Relaxed point defects in RbPb2Br5 (I4/mcm)

Each is one defect in a periodic cell, named by the atoms that it adds and removes. Nearby atoms may have rearranged, and its site needn't be the most stable one. Unless it was free, the lattice is the bulk crystal's, which may come from another functional.

Rb in place of one Br atom (Br39Pb16Rb9, charge -3, atomic moments summing to 0.5 μB), loosely relaxed in r2SCAN+rVV10:
64
Lattice="-8.3957 -8.3957 0 8.3957 -8.3957 0 0 0 14.404" pbc="T T T"
Pb -0.764 -4.968 0.016
Br -4.052 -4.351 0.032
Pb 4.665 -9.897 0.213
Br 1.167 -14.21 2.04
Br -2.449 -7.02 2.044
Br -1.271 -2.605 2.024
Br 5.303 -7.064 2.088
Br -1.432 -11.065 2.232
Br 1.375 -5.528 2.188
Br -5.549 -9.694 2.552
Br 3.026 -9.951 2.727
Rb -4.168 -12.594 3.543
Rb -4.244 -4.561 3.479
Rb 0.136 -8.426 3.578
Rb 8.317 -8.403 3.782
Br -1.329 -5.571 5.246
Br -1.402 -13.968 5.257
Br 1.152 -11.466 5.282
Br 5.477 -9.755 5.298
Br -2.932 -9.692 5.263
Br -5.536 -7.191 5.278
Br 2.926 -7.139 5.27
Br 1.212 -3.019 5.283
Pb 1.271 -14.024 7.206
Pb -1.414 -11.303 7.186
Pb -5.604 -9.862 7.204
Pb 2.774 -9.916 7.179
Br -0.006 -8.465 7.18
Pb -2.899 -7.151 7.184
Pb 5.47 -7.166 7.207
Pb 1.327 -5.622 7.189
Br -4.268 -4.275 7.164
Br 4.141 -4.229 7.204
Pb -1.408 -2.969 7.208
Br -0.044 -0.082 7.216
Br -1.386 -13.961 9.149
Br 1.163 -11.469 9.072
Br 5.438 -9.811 9.137
Br -2.938 -9.675 9.1
Br -5.52 -7.151 9.124
Br 2.908 -7.159 9.116
Br -1.358 -5.569 9.14
Br 1.199 -3.029 9.119
Rb 8.292 -8.427 10.621
Rb 0.076 -8.391 10.778
Rb 4.209 -4.226 10.837
Rb -4.216 -4.472 10.941
Br 2.852 -9.95 11.725
Br -5.57 -9.715 11.838
Br -1.478 -11.042 12.105
Br 1.347 -5.516 12.199
Br 1.197 -14.236 12.317
Br 5.283 -7.095 12.29
Br -2.467 -6.982 12.371
Br -1.313 -2.523 12.508
Pb -0.608 -12.73 14.342
Pb 1.805 -10.839 14.328
Br -4.267 -12.317 14.389
Pb -2.736 -9.089 14.397
Br 0.403 -8.345 14.395
Pb -5.708 -8.015 14.402
Rb 7.58 -7.87 14.387
Pb 3.094 -6.613 14.364
Pb 1.401 -2.467 14.394

Rb in place of one Pb atom (Br40Pb15Rb9, charge -1), relaxed in r2SCAN+rVV10:
64
Lattice="-8.3957 -8.3957 0 8.3957 -8.3957 0 0 0 14.404" pbc="T T T"
Pb 2.805 -7.104 0
Pb -5.592 -7.044 0.001
Br 1.308 -14.003 2.039
Br -1.419 -11.281 2.035
Br -5.517 -9.712 1.986
Br 3.071 -9.515 2.037
Br -2.912 -7.1 2.004
Br 5.58 -7.011 1.962
Br 1.297 -5.486 1.985
Br -1.294 -2.894 1.981
Rb 4.182 -12.552 3.546
Rb 0.032 -8.412 3.545
Rb 4.163 -4.208 3.582
Rb -0.012 -0.033 3.58
Br -1.294 -13.888 5.241
Br 1.298 -11.294 5.23
Br -2.908 -9.683 5.249
Br -5.486 -7.105 5.248
Br 2.901 -7.099 5.249
Br -1.298 -5.494 5.228
Br 1.292 -2.904 5.245
Br 5.497 -9.69 5.251
Pb 1.37 -13.966 7.199
Br -4.198 -12.591 7.198
Br 4.196 -12.588 7.201
Pb -1.373 -11.223 7.201
Pb -5.562 -9.759 7.199
Pb 2.828 -9.763 7.201
Br -8.393 -8.394 7.2
Br 0.004 -8.396 7.201
Pb -2.829 -7.025 7.2
Pb 5.569 -7.023 7.199
Pb 1.36 -5.57 7.197
Pb -1.372 -2.836 7.203
Br 5.497 -9.688 9.15
Br 2.903 -7.096 9.148
Br -1.295 -13.887 9.157
Br 1.297 -11.295 9.172
Br -2.91 -9.684 9.151
Br -5.487 -7.105 9.151
Br -1.298 -5.493 9.171
Br 1.293 -2.904 9.154
Rb 4.161 -4.208 10.814
Rb -0.009 -0.032 10.817
Rb 4.181 -12.555 10.851
Rb 0.035 -8.41 10.853
Br 1.308 -14.005 12.359
Br -1.421 -11.284 12.358
Br -5.515 -9.712 12.409
Br 3.074 -9.517 12.357
Br -2.912 -7.103 12.391
Br 5.582 -7.011 12.431
Br 1.298 -5.484 12.412
Br -1.292 -2.893 12.411
Pb -1.333 -13.935 14.398
Rb 1.252 -11.332 14.398
Pb -2.863 -9.795 14.397
Pb 5.484 -9.768 14.395
Br -0.043 -8.324 14.4
Pb -1.405 -5.591 14.399
Br -4.138 -4.236 14.399
Br 4.17 -4.197 14.398
Pb 1.343 -2.852 14.398
Br -0.002 -0.021 14.401

Pb in place of one Br atom (Br39Pb17Rb8, charge +1), loosely relaxed in r2SCAN+rVV10:
64
Lattice="-8.3957 -8.3957 0 8.3957 -8.3957 0 0 0 14.404" pbc="T T T"
Pb -1.414 -14.011 0.014
Pb 5.523 -9.826 0.009
Pb 2.779 -7.072 0.014
Br 1.285 -13.936 1.921
Br -1.343 -11.316 1.923
Br -5.509 -9.709 1.938
Br -2.964 -7.165 1.943
Br 1.254 -5.545 1.988
Br -1.34 -2.946 1.984
Br 2.815 -9.782 2.05
Br 5.503 -7.094 2.093
Rb -0.126 -8.412 3.52
Rb -4.206 -4.319 3.515
Rb 4.123 -4.15 3.497
Rb 0.049 -0.071 3.501
Br -0.369 -12.966 5.061
Br 5.435 -9.79 5.159
Br -2.958 -9.713 5.223
Br -5.52 -7.152 5.223
Br 2.798 -7.161 5.16
Br -1.365 -5.562 5.193
Br 1.211 -2.981 5.161
Pb 5.924 -6.662 6.228
Pb 2.201 -10.375 6.491
Br 4.158 -4.295 7.043
Br 4.124 -12.635 7.148
Pb -5.628 -9.809 7.083
Br 8.296 -8.436 7.058
Pb -2.935 -7.124 7.116
Br -0.051 -8.46 7.163
Pb 1.224 -5.591 7.165
Pb -1.394 -2.962 7.167
Pb 1.348 -14.117 7.361
Pb -1.539 -11.243 7.357
Pb 4.097 -8.495 7.786
Br -1.438 -14.026 8.861
Br 1.202 -11.384 9.023
Br -1.358 -5.548 9.094
Br 1.242 -2.957 9.07
Br -3.074 -9.704 9.235
Br -5.509 -7.267 9.239
Br 5.726 -10.062 9.49
Br 2.527 -6.862 9.484
Rb -0.136 -8.498 10.821
Rb -4.299 -4.335 10.816
Rb 4.192 -4.206 10.816
Rb -0.006 -0.01 10.821
Br 1.23 -13.922 12.397
Br -1.326 -11.369 12.396
Br -5.553 -9.758 12.399
Br 2.859 -9.737 12.398
Br -2.937 -7.139 12.406
Br 5.455 -7.143 12.427
Br 1.232 -5.512 12.506
Br -1.306 -2.969 12.502
Pb -2.875 -9.807 14.348
Pb -5.609 -7.083 14.348
Br 4.159 -12.624 14.376
Pb 1.333 -11.268 14.384
Br -0.029 -8.442 14.381
Br 8.347 -8.434 14.392
Pb -1.405 -5.611 14.4
Br 4.162 -4.255 14.389
Pb 1.323 -2.88 14.388

Pb in place of one Br atom (Br39Pb17Rb8, charge +3), relaxed in r2SCAN+rVV10:
64
Lattice="-8.3957 -8.3957 0 8.3957 -8.3957 0 0 0 14.404" pbc="T T T"
Br 0.022 -16.739 0.001
Br -4.145 -12.573 0.001
Br 4.188 -12.547 0.047
Br 0.046 -8.407 0.05
Pb 1.418 -2.782 0.053
Br -5.446 -9.645 1.948
Br 5.39 -7.205 1.945
Br -2.899 -7.096 1.896
Br 1.318 -5.405 1.912
Br -1.207 -2.879 1.91
Br 1.312 -13.951 2.135
Br -1.358 -11.29 2.131
Br 2.501 -10.089 2.488
Rb -0.084 -8.042 3.574
Rb -3.845 -4.279 3.569
Rb 4.114 -4.209 3.642
Rb -0.011 -0.082 3.642
Pb 0.679 -11.912 3.904
Br -1.263 -13.855 5.197
Br -2.89 -9.732 5.298
Br 5.522 -9.645 5.291
Br -5.533 -7.094 5.301
Br 2.945 -7.07 5.292
Br -1.253 -5.447 5.329
Br 1.27 -2.927 5.281
Br 4.059 -12.541 7.052
Br 0.048 -8.524 7.062
Pb -5.607 -9.801 7.202
Pb -2.857 -7.062 7.19
Pb 1.343 -5.579 7.229
Pb -1.38 -2.852 7.228
Br -0.007 -16.781 7.283
Br -4.186 -12.598 7.282
Pb 5.58 -7.008 7.258
Pb 1.39 -14.091 7.454
Pb -1.498 -11.205 7.455
Pb 2.97 -9.627 7.483
Br 1.318 -11.276 9.215
Br 5.426 -9.682 9.216
Br 2.913 -7.162 9.215
Br -1.341 -5.532 9.158
Br 1.265 -2.933 9.195
Br -1.287 -13.88 9.257
Br -2.905 -9.636 9.29
Br -5.437 -7.105 9.286
Rb -4.215 -12.564 10.825
Rb -8.366 -8.413 10.825
Rb 0.015 -8.368 10.798
Rb -4.173 -4.186 10.795
Br 1.311 -13.844 12.427
Br -1.249 -11.283 12.426
Br 2.913 -9.68 12.427
Br -5.403 -9.6 12.446
Br -2.896 -7.096 12.439
Br 5.474 -7.121 12.377
Br 1.299 -5.469 12.387
Br -1.27 -2.902 12.384
Pb 1.337 -11.259 14.181
Pb 5.66 -9.771 14.31
Pb -2.827 -9.643 14.255
Pb -5.443 -7.028 14.257
Pb 2.823 -6.935 14.314
Pb -1.482 -14.078 14.373
Pb -1.302 -5.5 14.393

Pb in place of one Br atom (Br39Pb17Rb8, charge -1), relaxed in r2SCAN+rVV10:
64
Lattice="-8.3957 -8.3957 0 8.3957 -8.3957 0 0 0 14.404" pbc="T T T"
Pb -1.413 -5.592 0.026
Pb 2.836 -7.011 0.086
Pb 5.668 -9.783 0.166
Pb -1.26 -14.015 0.332
Br -5.957 -9.512 1.885
Br 1.371 -13.813 2.043
Br -1.362 -11.172 2.035
Br 2.819 -9.688 2.04
Br -2.89 -7.139 2
Br 1.295 -5.591 2.015
Br -1.287 -3.068 2.087
Br 5.306 -6.981 2.181
Rb -4.309 -12.443 3.515
Rb -0.029 -8.397 3.597
Rb -4.189 -4.229 3.567
Rb 8.22 -8.334 3.746
Br 1.296 -11.305 5.245
Br -5.513 -7.11 5.235
Br 1.273 -2.879 5.245
Br -1.328 -13.831 5.254
Br -2.934 -9.675 5.254
Br 5.448 -9.719 5.255
Br 2.903 -7.093 5.254
Br -1.289 -5.488 5.254
Pb 1.37 -13.942 7.179
Br 4.194 -12.594 7.201
Pb -1.375 -11.219 7.206
Pb -5.551 -9.766 7.2
Pb 2.821 -9.763 7.192
Br -0.004 -8.393 7.2
Br 8.387 -8.391 7.202
Pb -2.827 -7.026 7.206
Pb 5.538 -7.017 7.203
Pb 1.365 -5.568 7.193
Br 4.188 -4.193 7.196
Pb -1.381 -2.85 7.222
Br 1.279 -11.301 9.143
Br -2.916 -9.692 9.146
Br -5.459 -7.074 9.145
Br 2.926 -7.106 9.147
Br 1.313 -2.948 9.147
Br -1.298 -13.895 9.157
Br 5.498 -9.68 9.163
Br -1.304 -5.483 9.153
Rb -8.247 -8.442 10.666
Rb 4.173 -12.565 10.83
Rb 0.022 -8.398 10.799
Rb 4.277 -4.324 10.879
Br -5.341 -9.79 12.229
Br 1.264 -13.722 12.303
Br -2.83 -7.107 12.349
Br -1.394 -2.964 12.35
Br -1.32 -11.201 12.383
Br 2.875 -9.654 12.397
Br 1.33 -5.61 12.361
Br 5.918 -7.262 12.52
Pb 1.215 -2.758 14.076
Pb -5.708 -7.015 14.22
Pb -2.842 -9.744 14.301
Br 4.189 -12.596 14.399
Pb 1.394 -11.2 14.368
Br -0.012 -8.396 14.398
Pb 8.378 -8.39 14.398
Br 4.18 -4.194 14.399

Pb in place of one Br atom (Br39Pb17Rb8, charge -3), loosely relaxed in r2SCAN+rVV10:
64
Lattice="-8.3957 -8.3957 0 8.3957 -8.3957 0 0 0 14.404" pbc="T T T"
Br 0.009 -8.397 0.043
Pb 2.856 -7.023 0.009
Br 4.19 -12.583 0.054
Pb 1.392 -11.198 0.146
Br 1.287 -13.978 1.928
Br -1.368 -11.302 1.936
Br -5.512 -9.704 1.938
Br -2.921 -7.12 1.927
Br -1.254 -2.871 1.945
Br 3.004 -9.578 1.953
Br 5.535 -7.062 1.951
Br 1.324 -5.452 1.957
Rb -4.191 -12.566 3.7
Rb -8.363 -8.398 3.698
Rb -0.101 -8.231 3.678
Rb -4.032 -4.307 3.687
Pb 1.142 -11.461 4.688
Br 5.598 -9.773 5.155
Br -2.975 -9.643 5.158
Br -5.447 -7.168 5.169
Br 2.829 -7.004 5.16
Br 1.332 -2.874 5.22
Br -1.561 -14.168 5.289
Br -1.265 -5.46 5.279
Pb 2.665 -9.931 6.73
Pb 1.371 -13.664 6.836
Pb -1.068 -11.221 6.827
Br 4.104 -4.197 7.226
Br 0.011 -0.097 7.224
Pb -5.481 -9.684 7.298
Br -0.026 -8.28 7.275
Pb 1.434 -5.485 7.269
Br -4.082 -4.226 7.288
Pb -1.289 -2.753 7.272
Pb 5.289 -7.285 7.398
Pb -2.836 -7.037 7.435
Br -1.473 -14.066 9.193
Br 1.232 -11.353 9.178
Br -2.943 -9.601 9.272
Br -5.394 -7.139 9.28
Br 1.322 -2.876 9.292
Br 5.644 -9.723 9.366
Br 2.859 -6.95 9.367
Br -1.283 -5.486 9.353
Rb 0.091 -16.683 10.71
Rb 4.098 -12.563 10.713
Rb -4.093 -12.507 10.717
Rb 0.02 -8.492 10.713
Br -5.492 -9.692 12.42
Br -2.88 -7.069 12.425
Br 1.307 -13.843 12.458
Br -1.252 -11.286 12.463
Br 2.877 -9.714 12.484
Br 5.474 -7.111 12.465
Br 1.256 -5.501 12.459
Br -1.313 -2.947 12.451
Pb -1.36 -5.554 14.343
Br 0.001 -0.011 14.335
Pb -1.343 -13.939 14.394
Pb -2.856 -9.77 14.383
Pb 5.565 -9.74 14.395
Pb -5.57 -7.058 14.366
Br 4.188 -4.189 14.358
Pb 1.356 -2.84 14.365

Pb in place of one Br atom (Br39Pb17Rb8, charge +2, atomic moments summing to 0.4 μB), relaxed in r2SCAN+rVV10:
64
Lattice="-8.3957 -8.3957 0 8.3957 -8.3957 0 0 0 14.404" pbc="T T T"
Br 0.007 -16.732 0.04
Br 4.195 -12.551 0.035
Br 0.021 -8.395 0.015
Pb 1.395 -2.79 0.081
Br -2.914 -7.109 1.907
Br 1.309 -5.415 1.948
Br -1.365 -11.232 2.027
Br -5.455 -9.659 1.966
Br 5.425 -7.148 1.996
Br -1.221 -2.881 1.955
Br 1.372 -13.881 2.113
Br 2.565 -10.008 2.344
Rb -0.106 -8.068 3.575
Rb -3.881 -4.299 3.594
Rb 4.174 -4.202 3.646
Rb 0.006 -0.01 3.651
Pb 0.7 -11.82 3.99
Br -1.129 -13.726 5.214
Br 5.505 -9.712 5.249
Br 2.895 -7.104 5.245
Br 1.3 -2.899 5.237
Br -2.815 -9.73 5.286
Br -5.491 -7.052 5.299
Br -1.253 -5.463 5.314
Pb 2.658 -9.979 6.849
Br 0.017 -16.765 7.206
Br -4.17 -12.588 7.209
Pb -5.587 -9.782 7.16
Br 0.021 -8.44 7.169
Pb -2.819 -7.04 7.212
Br -4.2 -4.206 7.194
Pb 1.392 -5.573 7.253
Pb -1.346 -2.81 7.258
Pb 5.394 -7.201 7.384
Pb 1.387 -14.066 7.488
Pb -1.476 -11.235 7.503
Br 1.324 -11.296 9.148
Br -1.346 -13.945 9.247
Br 5.522 -9.633 9.198
Br 2.965 -7.088 9.198
Br -1.284 -5.516 9.192
Br 1.308 -2.893 9.183
Br -2.927 -9.65 9.325
Br -5.449 -7.129 9.326
Rb 4.24 -12.532 10.785
Rb 0.062 -8.374 10.781
Rb 4.158 -4.199 10.821
Rb -0.002 -0.027 10.83
Br 1.312 -13.852 12.439
Br -1.265 -11.29 12.425
Br -2.92 -7.079 12.433
Br 5.467 -7.127 12.434
Br 1.293 -5.483 12.431
Br -1.285 -2.878 12.443
Br 2.921 -9.674 12.462
Br -5.462 -9.619 12.457
Pb 1.335 -11.252 14.239
Pb -2.853 -9.682 14.273
Pb -5.474 -7.046 14.273
Pb -1.466 -14.04 14.395
Br -4.173 -12.585 14.4
Pb 5.617 -9.773 14.385
Pb 2.802 -6.972 14.371
Pb -1.334 -5.519 14.394

Pb in place of one Br atom (Br39Pb17Rb8, charge -2, atomic moments summing to 0.5 μB), relaxed in r2SCAN+rVV10:
64
Lattice="-8.3957 -8.3957 0 8.3957 -8.3957 0 0 0 14.404" pbc="T T T"
Br 4.191 -12.591 0.049
Pb 5.569 -9.752 0
Br 0.004 -8.4 0.046
Pb 2.843 -7.025 0.011
Pb 1.38 -11.212 0.096
Br 1.284 -13.984 1.914
Br -1.379 -11.308 1.923
Br -5.512 -9.705 1.942
Br -2.923 -7.124 1.927
Br 2.957 -9.637 1.996
Br 5.526 -7.073 1.965
Br 1.316 -5.452 1.962
Br -1.255 -2.879 1.955
Rb -0.106 -8.206 3.657
Rb -4.01 -4.316 3.659
Rb 4.192 -4.191 3.68
Rb 0.008 -0.012 3.678
Pb 1.076 -11.525 4.659
Br 5.531 -9.754 5.189
Br -2.958 -9.651 5.183
Br -5.447 -7.167 5.18
Br 2.843 -7.059 5.193
Br 1.332 -2.872 5.232
Br -1.402 -14 5.256
Br -1.269 -5.463 5.304
Pb 1.436 -13.708 6.888
Pb -1.102 -11.154 6.909
Pb 2.547 -10.018 6.882
Pb 1.457 -5.486 7.244
Br 4.143 -4.202 7.208
Pb -1.302 -2.735 7.243
Br -0.001 -0.065 7.207
Pb -5.489 -9.686 7.286
Br -0.028 -8.292 7.295
Br -4.109 -4.225 7.296
Pb 5.416 -7.167 7.398
Pb -2.844 -7.031 7.431
Br -1.41 -14.001 9.214
Br 1.24 -11.332 9.221
Br -2.928 -9.626 9.241
Br 5.591 -9.678 9.297
Br -5.405 -7.143 9.257
Br 2.909 -6.998 9.297
Br -1.284 -5.477 9.326
Br 1.322 -2.879 9.259
Rb 0.068 -16.717 10.723
Rb 4.14 -12.568 10.748
Rb -4.125 -12.528 10.732
Rb 0.017 -8.442 10.753
Br 1.305 -13.852 12.439
Br -1.258 -11.289 12.448
Br -5.487 -9.692 12.411
Br -2.883 -7.077 12.422
Br 1.27 -5.513 12.443
Br -1.32 -2.934 12.435
Br 2.88 -9.711 12.48
Br 5.467 -7.121 12.454
Pb -5.567 -7.058 14.35
Pb -1.361 -5.558 14.35
Br -0.004 -0.013 14.338
Pb -1.357 -13.955 14.383
Pb -2.858 -9.768 14.368
Br 4.186 -4.2 14.358
Pb 1.362 -2.836 14.373

Pb in place of one Rb atom (Br40Pb17Rb7, charge +1), relaxed in r2SCAN+rVV10:
64
Lattice="-8.3957 -8.3957 0 8.3957 -8.3957 0 0 0 14.404" pbc="T T T"
Pb -1.289 -13.951 0.049
Pb 1.424 -11.204 0.021
Br 0.006 -8.395 0.019
Pb -5.56 -7.069 0.049
Pb 2.788 -6.976 0.007
Pb 1.332 -2.846 0.008
Br -4.174 -4.19 0.113
Br 4.194 -4.195 0.115
Br -1.252 -11.324 1.994
Br 2.946 -9.643 1.997
Br -2.935 -7.149 1.992
Br 1.25 -5.45 1.993
Br 1.23 -14.07 2.061
Br -5.725 -9.603 2.065
Br 5.725 -7.195 2.072
Br -1.199 -2.657 2.072
Rb -4.193 -12.594 3.599
Rb 4.192 -12.598 3.601
Rb 0.003 -8.391 3.599
Pb -0.076 -0.179 3.591
Br -1.214 -14.08 5.146
Br 5.742 -9.597 5.127
Br -5.681 -7.171 5.135
Br 1.198 -2.66 5.125
Br 1.258 -11.324 5.206
Br -2.934 -9.651 5.2
Br 2.944 -7.148 5.204
Br -1.249 -5.448 5.199
Pb 1.314 -13.958 7.141
Br 4.208 -12.573 7.09
Br 4.184 -4.195 7.086
Pb -1.414 -11.203 7.184
Pb 2.782 -9.802 7.216
Pb -5.545 -9.68 7.176
Br 0 -8.392 7.174
Pb 5.56 -7.058 7.166
Pb -2.802 -6.972 7.179
Pb 1.414 -5.617 7.197
Pb -1.309 -2.85 7.205
Br 0.003 -16.778 7.27
Br -1.332 -13.84 9.126
Br -2.898 -9.691 9.147
Br 5.459 -9.713 9.128
Br -5.447 -7.067 9.118
Br 1.316 -2.938 9.12
Br 1.287 -11.288 9.164
Br 2.892 -7.101 9.166
Br -1.295 -5.494 9.155
Rb 0.006 -16.781 10.8
Rb -4.194 -12.589 10.798
Rb 4.199 -12.588 10.8
Rb -0.004 -8.401 10.798
Br -1.289 -11.293 12.445
Br -2.891 -7.106 12.433
Br 1.297 -5.498 12.438
Br 1.335 -13.842 12.48
Br -5.449 -9.724 12.473
Br 2.906 -9.69 12.452
Br 5.451 -7.076 12.487
Br -1.318 -2.935 12.48
Br -8.389 -8.39 14.329
Pb -2.792 -9.81 14.397
Pb 5.542 -9.687 14.4
Pb -1.41 -5.621 14.391

One Rb vacancy (Br80Pb32Rb15, charge -1), relaxed in r2SCAN+rVV10:
127
Lattice="-16.7915 0 0 0 -16.7915 0 -8.3957 -8.3957 14.404" pbc="T T T"
Br -16.794 -16.796 0.034
Pb -5.546 -15.433 0.007
Pb -15.43 -11.255 0.007
Pb -1.366 -5.549 0.008
Pb -11.253 -1.367 0.007
Pb -14.016 -15.434 0.075
Pb -1.369 -14.021 0.074
Pb -15.426 -2.791 0.073
Pb -2.79 -1.377 0.071
Br -11.287 -15.489 1.982
Br -2.962 -15.506 1.969
Br -7.1 -13.897 1.971
Br -15.502 -13.838 1.968
Br -9.694 -11.294 1.978
Br -1.31 -11.29 1.981
Br -13.893 -9.699 1.971
Br -5.505 -9.7 1.978
Br -11.29 -7.105 1.979
Br -2.903 -7.103 1.972
Br -15.486 -5.511 1.982
Br -7.1 -5.511 1.978
Br -1.296 -2.964 1.97
Br -9.696 -2.905 1.971
Br -13.836 -1.299 1.971
Br -5.509 -1.317 1.981
Rb -8.395 -16.795 3.601
Rb -12.595 -12.6 3.601
Rb -4.195 -12.601 3.601
Rb -16.791 -8.4 3.601
Rb -8.394 -8.401 3.601
Rb -12.595 -4.202 3.601
Rb -4.195 -4.202 3.602
Br -15.495 -19.754 5.232
Br -7.095 -19.696 5.231
Br -19.746 -18.089 5.235
Br -11.283 -18.104 5.221
Br -13.83 -15.503 5.232
Br -5.503 -15.49 5.221
Br -9.692 -13.894 5.232
Br -18.081 -13.838 5.234
Br -15.48 -11.288 5.222
Br -7.096 -11.293 5.224
Br -19.689 -9.698 5.232
Br -11.284 -9.697 5.225
Br -13.889 -7.102 5.231
Br -5.499 -7.104 5.223
Br -18.098 -5.51 5.221
Br -9.69 -5.508 5.223
Pb -18.153 -19.578 7.132
Pb -14.003 -18.164 7.127
Pb -19.564 -15.434 7.126
Pb -15.419 -14.011 7.13
Pb -9.764 -19.623 7.211
Pb -5.54 -18.16 7.195
Br -16.789 -16.796 7.166
Br -8.394 -16.797 7.206
Pb -11.246 -15.431 7.195
Pb -7.019 -13.972 7.211
Br -12.583 -12.585 7.208
Br -4.208 -12.591 7.207
Pb -18.154 -11.255 7.195
Pb -9.762 -11.235 7.209
Pb -13.963 -9.771 7.211
Pb -5.559 -9.774 7.208
Br -16.79 -8.399 7.207
Br -8.393 -8.401 7.208
Pb -19.615 -7.027 7.212
Pb -11.226 -7.03 7.208
Pb -7.021 -5.567 7.207
Pb -15.426 -5.547 7.195
Br -12.579 -4.21 7.207
Br -4.205 -4.215 7.208
Br -15.484 -19.693 9.156
Br -7.095 -19.703 9.179
Br -19.687 -18.101 9.157
Br -11.298 -18.092 9.17
Br -13.892 -15.492 9.157
Br -5.489 -15.503 9.17
Br -18.092 -13.9 9.155
Br -9.694 -13.889 9.181
Br -15.495 -11.304 9.171
Br -7.1 -11.291 9.186
Br -19.698 -9.701 9.181
Br -11.283 -9.696 9.186
Br -13.884 -7.099 9.179
Br -5.505 -7.106 9.186
Br -18.085 -5.495 9.172
Br -9.688 -5.511 9.186
Rb -20.989 -20.995 10.804
Rb -12.591 -20.994 10.803
Rb -16.79 -16.797 10.774
Rb -8.394 -16.797 10.803
Rb -20.989 -12.601 10.803
Rb -12.594 -12.599 10.803
Rb -16.794 -8.399 10.803
Rb -8.395 -8.401 10.834
Br -19.699 -23.899 12.435
Br -15.493 -22.285 12.425
Br -18.086 -19.687 12.42
Br -9.69 -19.7 12.435
Br -22.281 -18.095 12.427
Br -13.902 -18.091 12.42
Br -19.682 -15.501 12.42
Br -11.303 -15.497 12.426
Br -23.892 -13.892 12.437
Br -15.496 -13.908 12.42
Br -18.093 -11.308 12.427
Br -9.701 -11.299 12.449
Br -13.891 -9.698 12.436
Br -11.296 -23.891 12.45
Br -23.884 -22.295 12.452
Br -22.292 -9.706 12.45
Pb -18.169 -22.367 14.394
Br -20.979 -20.986 14.399
Br -12.603 -20.983 14.398
Pb -15.421 -19.632 14.398
Pb -19.626 -18.169 14.398
Pb -11.222 -18.17 14.394
Br -16.792 -16.797 14.398
Br -8.396 -16.795 14.4
Pb -22.362 -15.425 14.396
Pb -13.959 -15.429 14.398
Pb -18.164 -13.965 14.398
Br -20.983 -12.611 14.4
Br -12.608 -12.607 14.398
Pb -15.425 -11.23 14.395
Br -16.795 -8.401 14.399
